Relaxed point defects in Be2GeSiN4 (I-4)

Each is one defect in a periodic cell, named by the atoms that it adds and removes. Nearby atoms may have rearranged, and its site needn't be the most stable one. Unless it was free, the lattice is the bulk crystal's, which may come from another functional.

Be in place of one Si atom (Be25Ge12N48Si11, charge +3, atomic moments summing to 0.7 μB), loosely relaxed in HSE06:
96
Lattice="-6.1724 -6.1724 -4.1333 6.1724 -6.1724 -4.1333 4.1149 -4.1149 8.2666" pbc="T T T"
Be -0.022 -10.31 -6.261
N -1.168 -9.33 -5.281
N 1.101 -11.246 -5.227
N 3.043 -9.299 -5.202
Be 2.151 -10.33 -4.187
Ge -0.052 -8.331 -4.243
Ge 0.18 -12.347 -4.108
Ge 4.147 -8.239 -4.144
Be 2.057 -6.209 -4.135
N 3.082 -11.273 -3.077
N -3.045 -5.225 -3.076
N 1.061 -5.212 -3.085
N 5.156 -5.211 -3.069
N 5.193 -9.307 -3.048
N -0.969 -7.283 -3.001
N 3.084 -7.17 -3.037
N -5.196 -7.145 -3.047
N 0.934 -9.496 -2.949
N 0.421 -10.77 -2.478
Be 2.139 -12.424 -2.112
Si 4.148 -10.306 -2.077
Be 6.208 -8.247 -2.055
Si -4.114 -6.172 -2.091
Si 0.012 -6.141 -2.089
Be -2.055 -4.133 -2.08
Be 2.004 -4.097 -2.114
Be -2.168 -8.255 -2.002
Be 2.228 -8.207 -2.011
Si 4.132 -6.16 -2.048
Be -0.005 -8.529 -1.881
N 0.953 -11.294 -1.318
N 3.127 -13.37 -1.073
N 5.085 -11.361 -1.07
N 3.179 -9.223 -1.084
N 0.969 -7.284 -1.124
N -3.192 -7.217 -1.071
N -0.97 -5.142 -1.089
N 3.093 -5.14 -1.074
N 0.958 -3.122 -1.098
N -1.102 -9.053 -0.948
N 5.095 -7.136 -0.949
Be 3.828 -3.925 -0.249
Ge 2.013 -10.257 -0.087
Be 4.101 -12.362 -0.023
Ge -2.039 -10.278 -0.036
Ge 6.172 -10.315 -0.002
Be 4.137 -8.238 0.043
Ge -2.045 -6.209 -0.008
Ge 2.028 -6.209 0.021
Be -0.003 -4.121 -0.011
Ge 2.003 -2.043 -0.013
Be -0.118 -8.252 0.179
N 3.051 -11.37 1
N 3.097 -3.167 1.042
N 5.1 -13.34 1.069
N 7.228 -11.399 1.067
N 0.965 -9.239 1.057
N 5.105 -9.239 1.076
N 3.078 -7.301 1.089
N 7.256 -7.309 1.107
N -1.02 -7.236 1.143
N 0.975 -5.12 1.06
Si 6.18 -12.382 2.047
Si 1.991 -12.324 1.984
Be 4.083 -10.313 2.033
Si 2.036 -4.146 2.043
Be -0.033 -10.316 2.052
Be 8.227 -10.31 2.051
Si -2.083 -8.265 2.073
Si 2.012 -8.296 2.076
Si 6.155 -8.28 2.063
Be -0.023 -6.186 2.093
Be 3.865 -6.411 2.275
N 5.15 -7.188 3.012
N 3.048 -5.185 3.016
N 5.186 -11.36 3.067
N 1.065 -11.306 3.051
N -1.094 -9.317 3.051
N 3.016 -9.342 3.055
N 7.117 -9.326 3.06
N 1.079 -7.205 3.056
N 1.089 -3.085 3.052
Be 2.022 -10.315 4.102
Ge -0.017 -8.254 4.123
Ge 4.085 -8.269 4.128
Ge 8.204 -8.256 4.113
Be 2.033 -6.203 4.142
Be 6.092 -6.192 4.065
Be 2.072 -2.112 4.127
N 7.124 -7.139 5.137
N 3.048 -7.167 5.191
N 5.173 -5.218 5.159
N 3.042 -3.068 5.209
Si 4.105 -6.176 6.167
N 3.144 -5.124 7.173
Be 4.098 -4.127 8.248

Be in place of one Si atom (Be25Ge12N48Si11, charge +2, atomic moments summing to 1.4 μB), loosely relaxed in HSE06:
96
Lattice="-6.1724 -6.1724 -4.1333 6.1724 -6.1724 -4.1333 4.1149 -4.1149 8.2666" pbc="T T T"
Be -0.012 -10.279 -6.219
N 1.074 -11.285 -5.235
N -1.09 -9.28 -5.239
N 3.032 -9.296 -5.24
Be -2.039 -10.303 -4.167
Be 2.037 -10.273 -4.175
Ge 0.024 -8.248 -4.164
Ge 4.078 -8.246 -4.124
Be 6.153 -6.177 -4.127
N 3.054 -11.306 -3.073
N -3.044 -9.291 -3.064
N 1.095 -9.3 -3.13
N 5.151 -9.337 -3.065
N -5.186 -7.152 -3.072
N -1.045 -7.166 -3.058
N 3.038 -7.145 -3.067
N -3.059 -5.205 -3.072
N 1.066 -5.213 -3.054
N 5.164 -5.193 -3.071
Be 0.008 -10.29 -2.513
Be 2.27 -12.575 -2.318
Be -2.263 -8.012 -2.316
Si 4.109 -10.315 -2.078
Be 2.02 -8.258 -2.119
Be 6.153 -8.238 -2.082
Si -4.146 -6.153 -2.092
Si 0.011 -6.186 -2.064
Si 4.104 -6.179 -2.088
Be -2.069 -4.119 -2.077
Be 2.047 -4.147 -2.057
N 3.144 -13.358 -1.116
N 5.091 -11.348 -1.08
N 3.121 -9.245 -1.107
N 0.965 -7.256 -1.057
N -3.138 -7.23 -1.115
N 5.081 -7.247 -1.107
N -0.961 -5.116 -1.09
N 3.132 -5.113 -1.103
N 0.966 -3.158 -1.052
N 0.438 -10.752 -0.813
N -0.431 -9.814 -0.808
Be 4.122 -12.342 -0.024
Ge 6.173 -10.281 -0.004
Be 4.136 -8.204 -0.004
Ge -2.027 -6.179 -0.046
Ge 2.081 -6.167 -0.004
Ge 6.144 -6.157 -0.035
Be -0.001 -4.134 0.018
Ge 2.031 -2.059 -0.023
Ge 2.125 -10.148 0.109
Be 0.156 -8.135 0.154
N 0.999 -13.297 1.044
N 3.091 -11.377 1.037
N -3.082 -9.194 1.037
N -0.987 -7.279 1.046
N 5.086 -5.102 1.006
N 5.103 -13.305 1.058
N 7.234 -11.361 1.072
N 5.117 -9.183 1.066
N 3.135 -7.25 1.076
N 7.231 -7.245 1.056
N 1.02 -5.092 1.083
N 1.039 -9.145 1.188
Be 4.168 -6.134 2.019
Si 2.05 -12.344 2.061
Si 6.167 -12.341 2.055
Be 0.009 -10.287 2.137
Be 4.147 -10.261 2.078
Be 8.203 -10.31 2.086
Si -2.019 -8.254 2.059
Si 2.108 -8.169 2.135
Si 6.18 -8.22 2.063
Be 0.029 -6.148 2.083
Si 2.068 -4.099 2.061
N 5.192 -11.268 3.027
N 7.149 -9.284 3.04
N 3.06 -5.165 3.035
N 1.085 -3.057 3.049
N 1.089 -11.288 3.061
N -1.077 -9.291 3.067
N 3.06 -9.276 3.074
N 1.094 -7.136 3.088
N 5.226 -7.147 3.074
Be 2.061 -10.27 4.119
Be 6.17 -10.296 4.122
Ge 0.001 -8.216 4.14
Ge 8.227 -8.238 4.118
Be 2.059 -2.076 4.081
Ge 4.132 -8.23 4.155
Be 2.045 -6.174 4.163
Ge 4.06 -4.255 4.241
Be 6.034 -6.268 4.292
N 3.053 -7.152 5.215
N 5.143 -5.257 5.323
Si 4.067 -6.224 6.277
N 3.114 -5.123 7.213

Be in place of one Si atom (Be25Ge12N48Si11, charge +1, atomic moments summing to 0.7 μB), loosely relaxed in HSE06:
96
Lattice="-6.1724 -6.1724 -4.1333 6.1724 -6.1724 -4.1333 4.1149 -4.1149 8.2666" pbc="T T T"
Be -0.012 -10.278 -6.218
N 1.075 -11.283 -5.228
N -1.091 -9.28 -5.237
N 3.03 -9.296 -5.231
Be -2.039 -10.3 -4.157
Be 2.036 -10.275 -4.16
Ge 0.024 -8.262 -4.152
Ge 4.082 -8.24 -4.124
Be 6.152 -6.173 -4.132
N -1.08 -11.261 -3.1
N 3.056 -11.303 -3.071
N -3.048 -9.294 -3.059
N 1.087 -9.312 -3.105
N 5.152 -9.334 -3.066
N -5.186 -7.151 -3.07
N -1.046 -7.17 -3.054
N 3.042 -7.141 -3.065
N -3.061 -5.203 -3.069
N 1.066 -5.208 -3.057
N 5.162 -5.188 -3.072
Be 0.004 -10.286 -2.403
Be 2.268 -12.568 -2.312
Be -2.262 -8.02 -2.309
Si 4.111 -10.308 -2.07
Be 2.024 -8.258 -2.111
Be 6.154 -8.235 -2.077
Si -4.148 -6.152 -2.09
Si 0.016 -6.186 -2.066
Si 4.106 -6.174 -2.083
Be -2.064 -4.118 -2.077
Be 2.054 -4.127 -2.07
N 3.146 -13.36 -1.12
N 5.093 -11.355 -1.086
N 3.134 -9.235 -1.099
N -3.139 -7.228 -1.112
N 0.975 -7.248 -1.068
N 5.086 -7.236 -1.101
N -0.961 -5.119 -1.088
N 3.134 -5.109 -1.096
N 0.964 -3.152 -1.054
N 0.451 -10.823 -0.735
N -0.439 -9.75 -0.736
Be 4.118 -12.339 -0.023
Ge 6.17 -10.286 -0.007
Be 4.126 -8.216 -0.013
Ge -2.021 -6.187 -0.039
Ge 2.077 -6.175 -0.007
Ge 6.14 -6.144 -0.018
Be 0.001 -4.132 0.016
Ge 2.031 -2.057 -0.023
Ge 2.075 -10.179 0.054
Be 0.131 -8.245 0.071
N 0.995 -13.285 1.036
N 3.093 -11.368 1.031
N -3.084 -9.206 1.03
N -0.98 -7.291 1.036
N 5.106 -13.307 1.06
N 7.232 -11.363 1.071
N 5.118 -9.189 1.063
N 3.135 -7.249 1.073
N 7.231 -7.241 1.06
N 1.019 -5.092 1.076
N 1.054 -9.154 1.191
Si -2.021 -8.263 2.045
Be 4.16 -6.137 2.023
Si 2.055 -12.337 2.052
Si 6.168 -12.34 2.058
Be 0.009 -10.287 2.121
Be 4.128 -10.273 2.065
Be 8.218 -10.301 2.068
Si 2.108 -8.179 2.125
Si 6.171 -8.22 2.062
Be 0.027 -6.168 2.067
Si 2.065 -4.11 2.068
N 5.19 -11.277 3.035
N 7.148 -9.281 3.038
N 3.046 -5.175 3.045
N 1.083 -3.058 3.049
N 1.09 -11.291 3.064
N -1.08 -9.289 3.069
N 3.06 -9.278 3.079
N 5.215 -7.152 3.065
N 1.095 -7.142 3.085
Be 2.063 -10.271 4.117
Be 6.17 -10.293 4.12
Ge 0.003 -8.217 4.134
Ge 4.136 -8.224 4.148
Ge 8.221 -8.23 4.118
Be 2.053 -6.167 4.15
Be 2.061 -2.08 4.089
Be 6.063 -6.161 4.207
Ge 4.112 -4.225 4.185
N 3.052 -7.155 5.216
N 5.128 -5.25 5.326
Si 4.068 -6.214 6.266
N 3.112 -5.121 7.214

Be in place of one Si atom (Be25Ge12N48Si11), loosely relaxed in HSE06:
96
Lattice="-6.1724 -6.1724 -4.1333 6.1724 -6.1724 -4.1333 4.1149 -4.1149 8.2666" pbc="T T T"
Be -0.01 -10.279 -6.213
N 1.08 -11.292 -5.23
N -1.088 -9.279 -5.237
N 3.036 -9.296 -5.238
Be 2.032 -10.272 -4.152
Be -2.031 -10.31 -4.148
Ge 0.035 -8.274 -4.142
Ge 4.082 -8.243 -4.125
Be 6.154 -6.171 -4.13
N 3.057 -11.302 -3.071
N 1.102 -9.315 -3.119
N 5.151 -9.336 -3.062
N -5.181 -7.152 -3.07
N -1.044 -7.168 -3.06
N 3.045 -7.14 -3.068
N -3.058 -5.206 -3.068
N 1.063 -5.206 -3.059
N 5.161 -5.189 -3.07
Be 2.231 -12.535 -2.29
Be 0.008 -10.288 -2.318
Be -2.216 -8.063 -2.283
Si 4.099 -10.302 -2.064
Be 2.019 -8.272 -2.112
Be 6.157 -8.236 -2.075
Si -4.138 -6.16 -2.085
Si 0.02 -6.193 -2.066
Si 4.105 -6.176 -2.078
Be -2.06 -4.119 -2.077
Be 2.054 -4.125 -2.072
N 3.134 -13.35 -1.113
N 5.089 -11.351 -1.083
N 3.126 -9.242 -1.086
N -3.127 -7.238 -1.109
N 0.973 -7.25 -1.066
N 5.089 -7.24 -1.104
N -0.959 -5.123 -1.088
N 3.129 -5.11 -1.099
N 0.961 -3.15 -1.053
N 0.507 -10.889 -0.825
N -0.505 -9.674 -0.824
Be 4.108 -12.33 -0.016
Ge 6.17 -10.284 -0.006
Ge 2.012 -10.207 0.033
Be 4.116 -8.223 -0.016
Ge -2.02 -6.188 -0.03
Ge 2.073 -6.179 -0.009
Ge 6.134 -6.138 -0.009
Be 0.002 -4.133 0.018
Ge 2.038 -2.063 -0.02
Be 0.101 -8.293 0.06
N 0.993 -13.286 1.046
N 3.085 -11.358 1.034
N -3.084 -9.212 1.038
N 5.081 -5.089 1.017
N 5.106 -13.306 1.061
N 7.23 -11.363 1.072
N 5.119 -9.188 1.062
N -0.983 -7.286 1.051
N 3.131 -7.25 1.073
N 7.233 -7.246 1.056
N 1.02 -5.093 1.081
N 3.125 -3.124 1.074
N 1.045 -9.155 1.195
Si -2.034 -8.256 2.048
Be 4.164 -6.125 2.022
Si 2.059 -12.336 2.053
Si 6.167 -12.338 2.061
Be 0.006 -10.285 2.111
Be 4.119 -10.274 2.057
Be 8.227 -10.295 2.061
Si 2.104 -8.187 2.117
Si 6.168 -8.214 2.063
Be 0.022 -6.17 2.068
Si 2.077 -4.116 2.073
N 5.188 -11.273 3.032
N 7.147 -9.279 3.039
N 1.086 -3.061 3.049
N 1.09 -11.291 3.067
N -1.086 -9.282 3.073
N 3.059 -9.277 3.08
N 1.097 -7.144 3.086
N 5.217 -7.149 3.064
N 3.052 -5.167 3.06
Be 2.068 -10.277 4.12
Be 6.168 -10.293 4.118
Ge 0.005 -8.215 4.137
Ge 4.139 -8.217 4.142
Ge 8.215 -8.225 4.126
Be 2.064 -6.159 4.147
Be 2.066 -2.084 4.098
Be 6.087 -6.105 4.195
Ge 4.168 -4.192 4.165
N 3.054 -7.156 5.216
N 5.131 -5.245 5.329
Si 4.073 -6.206 6.258
N 3.114 -5.121 7.217

Be in place of one Si atom (Be25Ge12N48Si11, charge -1, atomic moments summing to 0.7 μB), loosely relaxed in HSE06:
96
Lattice="-6.1724 -6.1724 -4.1333 6.1724 -6.1724 -4.1333 4.1149 -4.1149 8.2666" pbc="T T T"
Be -0.001 -10.288 -6.194
N 1.084 -11.289 -5.209
N -1.082 -9.288 -5.205
N 3.041 -9.292 -5.219
Be -2.076 -10.258 -4.154
Ge 0.017 -12.35 -4.132
Be 2.042 -10.275 -4.1
Ge 0.023 -8.271 -4.092
Ge 4.114 -8.234 -4.139
Be -2.05 -6.185 -4.134
N 3.067 -11.265 -3.06
N 1.086 -9.326 -3.062
N 5.175 -9.318 -3.065
N -5.17 -7.146 -3.061
N -1.054 -7.146 -3.067
N 3.065 -7.145 -3.068
N -3.058 -5.204 -3.062
N 1.058 -5.202 -3.063
N 5.176 -5.2 -3.061
Si 4.113 -10.291 -2.068
Be -2.02 -8.258 -2.056
Be 2.047 -8.259 -2.086
Be 6.177 -8.238 -2.074
Si -4.111 -6.175 -2.063
Si 0 -6.183 -2.073
Si 4.121 -6.18 -2.074
Be -2.057 -4.117 -2.069
Be 2.056 -4.11 -2.081
Be 2.029 -12.311 -2.049
Be 0.185 -10.108 -1.903
N 3.147 -13.353 -1.073
N 0.966 -11.36 -1.088
N 5.093 -11.348 -1.078
N -0.968 -9.212 -1.095
N 3.145 -9.239 -1.071
N -3.142 -7.231 -1.074
N 0.976 -7.232 -1.081
N 5.095 -7.241 -1.085
N -0.971 -5.122 -1.079
N 3.134 -5.126 -1.087
N 0.973 -3.114 -1.082
Be 0.018 -12.317 -0.036
Be 4.113 -12.349 -0.001
Ge -2.008 -10.272 -0.047
Ge 2.032 -10.319 -0.027
Ge 6.175 -10.291 -0.003
Be -0.015 -8.251 -0.026
Be -4.105 -8.238 0
Be 4.111 -8.244 -0.006
Ge -2.059 -6.177 0.001
Ge 2.054 -6.184 -0.007
Be 0.001 -4.121 -0.007
Ge 2.056 -2.058 -0.004
N 4.94 -5.214 0.951
N 1.004 -13.325 1.078
N 5.117 -13.323 1.075
N 3.118 -11.375 1.075
N 7.228 -11.376 1.07
N -3.105 -9.217 1.065
N 0.997 -9.217 1.069
N 5.117 -9.21 1.071
N -0.999 -7.256 1.078
N 3.102 -7.277 1.066
N 7.233 -7.263 1.072
N 1.004 -5.095 1.07
N 3.108 -3.142 1.065
Si 2.065 -12.347 2.067
Si 6.171 -12.347 2.07
Be -0.002 -10.295 2.054
Be 4.113 -10.303 2.067
Be 8.241 -10.287 2.052
Si 2.048 -8.25 2.058
Si -2.06 -8.237 2.059
Si 6.171 -8.23 2.061
Be -0.002 -6.18 2.062
Be 4.094 -6.199 2.086
Si 2.066 -4.123 2.063
N 1.083 -11.291 3.057
N 5.193 -11.298 3.059
N -1.081 -9.292 3.057
N 3.03 -9.293 3.057
N 7.148 -9.287 3.052
N 1.086 -7.182 3.056
N 5.192 -7.18 3.053
N 3.033 -5.179 3.06
N 1.087 -3.065 3.052
Be 6.171 -10.296 4.124
Ge -0.001 -8.233 4.131
Ge 4.116 -8.236 4.128
Ge 8.23 -8.23 4.131
Be 2.062 -6.172 4.129
N 3.059 -7.151 5.202
N 5.174 -5.2 5.2
Si 4.118 -6.168 6.185
N 3.145 -5.119 7.187
Be 4.115 -4.118 8.262

Be in place of one Si atom (Be25Ge12N48Si11, charge -2), loosely relaxed in HSE06:
96
Lattice="-6.1724 -6.1724 -4.1333 6.1724 -6.1724 -4.1333 4.1149 -4.1149 8.2666" pbc="T T T"
Be 0.001 -10.287 -6.186
N 1.081 -11.285 -5.208
N -1.078 -9.287 -5.207
N 3.045 -9.287 -5.225
Be 2.059 -14.397 -4.127
Ge -0.029 -12.293 -4.085
Be -2.026 -10.31 -4.099
Be 2.031 -10.268 -4.097
Ge 0.032 -8.285 -4.084
Ge -4.108 -8.232 -4.131
Ge 4.111 -8.232 -4.132
Be -6.17 -6.173 -4.133
Be -2.049 -6.185 -4.133
N 3.069 -11.263 -3.058
N 1.101 -9.317 -3.059
N 5.172 -9.318 -3.059
N -5.171 -7.146 -3.06
N -1.054 -7.143 -3.07
N 3.068 -7.136 -3.065
N -3.057 -5.202 -3.057
N 1.054 -5.201 -3.059
N 5.176 -5.199 -3.06
Be 0.003 -10.29 -2.069
Si 4.105 -10.286 -2.062
Be 2.028 -8.273 -2.089
Be 6.17 -8.221 -2.058
Si -4.123 -6.168 -2.056
Si -0.002 -6.186 -2.071
Si 4.123 -6.177 -2.062
Be -2.053 -4.115 -2.068
Be 2.064 -4.12 -2.068
Be 2.019 -12.314 -2.046
Be -2.015 -8.261 -2.045
N 3.156 -13.356 -1.07
N 0.975 -11.387 -1.078
N 5.092 -11.344 -1.074
N -0.97 -9.19 -1.08
N 3.147 -9.234 -1.066
N -3.15 -7.222 -1.074
N 0.976 -7.225 -1.079
N 5.1 -7.229 -1.077
N -0.971 -5.119 -1.077
N 3.135 -5.119 -1.086
N 0.972 -3.114 -1.076
Ge -2.001 -10.254 -0.052
Ge 2.007 -10.32 -0.051
Ge 2.058 -14.395 0.003
Be 0.027 -12.317 -0.035
Be 4.108 -12.341 0.004
Ge 6.172 -10.284 0.001
Be -0.02 -8.26 -0.039
Be 4.112 -8.231 -0.007
Ge -2.059 -6.18 0.004
Ge 2.063 -6.181 -0.007
Be 0.001 -4.119 0
N 1.003 -13.325 1.09
N 5.122 -13.317 1.074
N 3.115 -11.363 1.074
N 7.229 -11.373 1.073
N -3.113 -9.216 1.075
N 0.998 -9.213 1.071
N 5.118 -9.203 1.076
N 3.108 -7.267 1.073
N 7.228 -7.261 1.066
N -0.997 -7.249 1.088
N 1.007 -5.089 1.076
N 5.076 -5.088 1.075
N 3.108 -3.142 1.075
Be 4.147 -6.133 2.041
Si 2.074 -12.346 2.068
Si 6.168 -12.34 2.075
Be 0.002 -10.292 2.051
Be 4.11 -10.301 2.065
Be 8.24 -10.282 2.058
Si -2.059 -8.236 2.056
Si 2.053 -8.244 2.05
Si 6.176 -8.22 2.062
Be 0.001 -6.174 2.065
Si 2.07 -4.118 2.071
N 1.086 -11.292 3.056
N 5.193 -11.289 3.059
N -1.082 -9.29 3.057
N 3.027 -9.288 3.057
N 7.148 -9.283 3.057
N 1.09 -7.178 3.057
N 5.199 -7.18 3.057
N 3.029 -5.171 3.068
N 1.085 -3.059 3.057
Be 6.17 -10.293 4.128
Ge 0.003 -8.234 4.132
Ge 4.12 -8.231 4.123
Be 2.069 -6.166 4.128
N 3.065 -7.146 5.206
N 5.17 -5.199 5.205
Si 4.122 -6.164 6.192
N 3.144 -5.117 7.192

One Be vacancy (Be23Ge12N48Si12, charge +4), loosely relaxed in r2SCAN:
95
Lattice="-6.1724 -6.1724 -4.1333 6.1724 -6.1724 -4.1333 4.1149 -4.1149 8.2666" pbc="T T T"
Be 0.058 -10.274 -6.159
N 1.072 -11.274 -5.204
N -1.063 -9.326 -5.226
N 3.057 -9.271 -5.208
Be 2.047 -10.275 -4.112
Ge 4.095 -8.259 -4.059
Ge 0 -8.24 -4.127
Be 2.038 -6.172 -4.124
N 6.133 -6.229 -4.039
N -1.079 -11.257 -3.054
N 3.049 -11.272 -3.057
N 1.057 -9.323 -3.055
N -1.07 -7.147 -3.07
N 5.26 -5.379 -3.148
N -3.086 -5.232 -3.1
N 1.061 -5.196 -3.058
N 5.175 -9.347 -3.046
N 3.029 -7.159 -3.049
Be 1.997 -12.295 -2.101
Si -0.01 -10.287 -2.074
Si 4.113 -10.308 -2.051
Be -2.065 -8.224 -2.095
Be 2.031 -8.247 -2.055
Si 0.005 -6.182 -2.087
Si -4.16 -6.13 -2.07
Be 2.079 -4.151 -2.084
Be 6.099 -8.286 -2.031
Si 4.089 -6.262 -2.033
Be -2.007 -4.049 -2.033
N 5.098 -11.358 -1.065
N 0.968 -11.35 -1.075
N -0.982 -9.218 -1.087
N 3.146 -9.23 -1.08
N 5.092 -7.263 -1.058
N -3.195 -7.223 -1.127
N 0.962 -7.235 -1.078
N -0.973 -5.099 -1.11
N 3.175 -5.127 -1.103
N 0.987 -3.133 -1.081
N 3.183 -13.362 -1.032
Be 8.161 -8.198 -0.06
Ge -2.092 -6.119 -0.078
Be 4.137 -12.313 0.016
Ge -2.037 -10.292 -0.028
Ge 2.083 -10.297 -0.022
Ge 6.167 -10.274 0.01
Be 0.001 -8.238 -0.036
Be 4.107 -8.248 0.022
Ge 2.058 -6.181 -0.01
Ge 6.15 -6.168 0.015
Be 0.008 -4.127 -0.001
Be 4.119 -4.126 -0.013
Ge 2.064 -2.07 -0.047
N -1.009 -7.241 1.035
N 0.853 -0.918 1
N 1.047 -13.367 1.066
N 5.11 -13.305 1.099
N 3.13 -11.372 1.076
N 7.255 -11.351 1.101
N -0.977 -11.34 1.102
N -3.111 -9.231 1.086
N 0.983 -9.218 1.079
N 5.107 -9.203 1.089
N 3.11 -7.262 1.076
N 7.232 -7.255 1.077
N 1 -5.087 1.061
N 3.093 -3.113 1.066
Be 0.24 -10.496 1.849
Si -2.258 -8.012 1.849
Si 2.107 -12.385 2.047
Be -0.009 -6.133 2.046
Si 6.192 -12.299 2.107
Be 4.117 -10.277 2.081
Be 8.197 -10.225 2.074
Si 2.071 -8.246 2.052
Si 6.154 -8.224 2.07
Be 4.105 -6.175 2.064
Si 2.046 -4.111 2.053
N 1.104 -11.304 3.027
N 1.058 -7.166 3.015
N 1.071 -3.046 3.041
N 5.191 -11.28 3.068
N 3.022 -9.268 3.079
N 7.142 -9.297 3.052
N 5.198 -7.161 3.067
N 3.018 -5.166 3.059
Be 2.085 -10.3 4.107
Ge 8.239 -8.277 4.106
Be 6.204 -6.209 4.098
Ge 4.12 -8.211 4.152
Be 2.089 -6.11 4.171
Ge 0.132 -8.081 4.258
N 3.067 -7.074 5.252
Si 4.183 -6.157 6.229
N 3.245 -5.03 7.379

One Be vacancy (Be23Ge12N48Si12, charge +1, atomic moments summing to 2.1 μB), loosely relaxed in r2SCAN:
95
Lattice="-6.1724 -6.1724 -4.1333 6.1724 -6.1724 -4.1333 4.1149 -4.1149 8.2666" pbc="T T T"
N 3.031 -9.289 -5.207
N 1.216 -11.377 -5.096
N -1.218 -9.194 -5.097
Be 2.074 -10.263 -4.117
Ge 0.025 -8.213 -4.11
Ge 4.124 -8.229 -4.132
Be 2.054 -6.167 -4.126
N 5.084 -5.328 -3.166
N -1.064 -11.257 -3.057
N 1.061 -9.32 -3.054
N 5.178 -9.311 -3.056
N 3.047 -7.152 -3.06
N -5.173 -7.142 -3.059
N -1.063 -7.139 -3.053
N -3.051 -5.197 -3.058
N 1.06 -5.201 -3.057
N 3.061 -11.264 -3.049
Be 2.056 -12.345 -2.067
Si -0.003 -10.291 -2.062
Si 4.119 -10.281 -2.067
Be -2.046 -8.238 -2.068
Be 2.049 -8.237 -2.055
Be 6.178 -8.232 -2.067
Si -4.081 -6.203 -2.095
Si 0.003 -6.169 -2.062
Be -2.05 -4.112 -2.065
Be 2.052 -4.12 -2.066
Si 4.086 -6.201 -2.035
N 3.147 -13.34 -1.077
N 0.972 -11.35 -1.08
N 5.096 -11.339 -1.083
N -0.971 -9.229 -1.078
N 3.144 -9.226 -1.078
N -3.131 -7.239 -1.068
N 0.971 -7.233 -1.075
N 5.09 -7.237 -1.073
N -0.972 -5.112 -1.076
N 3.142 -5.115 -1.072
N 0.971 -3.119 -1.079
Ge 2.043 -14.378 -0.02
Be 4.094 -12.327 -0.017
Ge 2.051 -10.283 -0.008
Ge 6.175 -10.279 -0.003
Be 0 -8.232 0
Be 4.112 -8.236 0.006
Ge -2.048 -6.172 0.008
Ge 2.05 -6.177 0.008
Ge 6.15 -6.189 0.021
Be 0.001 -4.114 0
Be 4.098 -4.142 0.016
Ge 2.053 -2.065 -0.004
N 5.207 -13.185 0.963
N 0.991 -13.32 1.073
N 3.116 -11.372 1.071
N 7.241 -11.366 1.068
N -3.115 -9.201 1.078
N 0.998 -9.203 1.075
N 5.111 -9.204 1.078
N -0.991 -7.259 1.079
N 3.119 -7.26 1.076
N 7.234 -7.263 1.081
N 0.998 -5.084 1.076
N 3.113 -3.136 1.082
Si 2.025 -12.312 2.031
Si 6.205 -12.314 2.097
Be -0.009 -10.28 2.054
Be 4.112 -10.283 2.063
Be 8.241 -10.275 2.069
Si -2.055 -8.227 2.06
Si 2.061 -8.234 2.063
Si 6.167 -8.231 2.068
Be 0.004 -6.171 2.065
Be 4.11 -6.176 2.071
Si 2.054 -4.116 2.071
N 1.076 -11.276 3.06
N 5.197 -11.282 3.058
N -1.088 -9.29 3.056
N 3.03 -9.293 3.055
N 7.142 -9.295 3.053
N 1.093 -7.167 3.051
N 5.198 -7.171 3.055
N 3.03 -5.173 3.055
N 1.089 -3.05 3.057
Be -2.034 -10.299 4.118
Be 2.065 -10.284 4.127
Ge 0.019 -8.251 4.111
Ge 4.114 -8.231 4.132
Be 2.065 -6.174 4.13
Be 6.164 -6.172 4.124
Ge 4.113 -4.115 4.133
Be 2.06 -2.061 4.137
N 3.055 -7.146 5.208
N 5.176 -5.202 5.207
Si 4.117 -6.176 6.193
N 3.138 -5.116 7.18
